Relaxed crystal structures

Ba2NF (P-3m1), relaxed in r2SCAN:
{"group": "P-3m1", "cell": {"a": 3.875, "c": 6.846}, "sites": [["Ba", "2d", "1/3", "2/3", 0.2251], ["N", "1a", 0, 0, 0], ["F", "1b", 0, 0, 0.5]]}

Ba2NF (Pmmn), relaxed in r2SCAN:
{"group": "Pmmn", "origin": 2, "cell": {"a": 3.975, "b": 5.636, "c": 8.179}, "sites": [["Ba", "2b", 0.25, 0.75, 0.1407], ["Ba", "2b", 0.25, 0.75, 0.6014], ["N", "2a", 0.25, 0.25, 0.6516], ["F", "2a", 0.25, 0.25, 0.1325]]}
